Relaxed crystal structures

AuBi (Pmma), relaxed in r2SCAN+rVV10:
{"group": "Pmma", "cell": {"a": 5.987, "b": 4.114, "c": 7.986}, "sites": [["Au", "2a", 0, 0, 0], ["Au", "2f", 0.25, 0.5, 0.175], ["Bi", "2e", 0.25, 0, 0.4211], ["Bi", "2f", 0.25, 0.5, 0.7843]]}

AgBi (Pmma), relaxed in r2SCAN+rVV10:
{"group": "Pmma", "cell": {"a": 5.799, "b": 4.428, "c": 7.585}, "sites": [["Ag", "2a", 0, 0, 0], ["Ag", "2f", 0.25, 0.5, 0.1489], ["Bi", "2e", 0.25, 0, 0.4012], ["Bi", "2f", 0.25, 0.5, 0.7563]]}

AgSb (Pmma), relaxed in r2SCAN+rVV10:
{"group": "Pmma", "cell": {"a": 5.887, "b": 4.014, "c": 7.592}, "sites": [["Ag", "2a", 0, 0, 0], ["Ag", "2f", 0.25, 0.5, 0.2038], ["Sb", "2e", 0.25, 0, 0.4723], ["Sb", "2f", 0.25, 0.5, 0.7803]]}

CuSb (Pmma), relaxed in r2SCAN+rVV10:
{"group": "Pmma", "cell": {"a": 4.973, "b": 4.161, "c": 7.88}, "sites": [["Cu", "2a", 0, 0, 0], ["Cu", "2f", 0.25, 0.5, 0.082], ["Sb", "2e", 0.25, 0, 0.3037], ["Sb", "2f", 0.25, 0.5, 0.7493]]}

AuSb (Pmma), relaxed in r2SCAN+rVV10:
{"group": "Pmma", "cell": {"a": 5.837, "b": 3.939, "c": 7.753}, "sites": [["Au", "2a", 0, 0, 0], ["Au", "2f", 0.25, 0.5, 0.22], ["Sb", "2e", 0.25, 0, 0.4674], ["Sb", "2f", 0.25, 0.5, 0.7889]]}
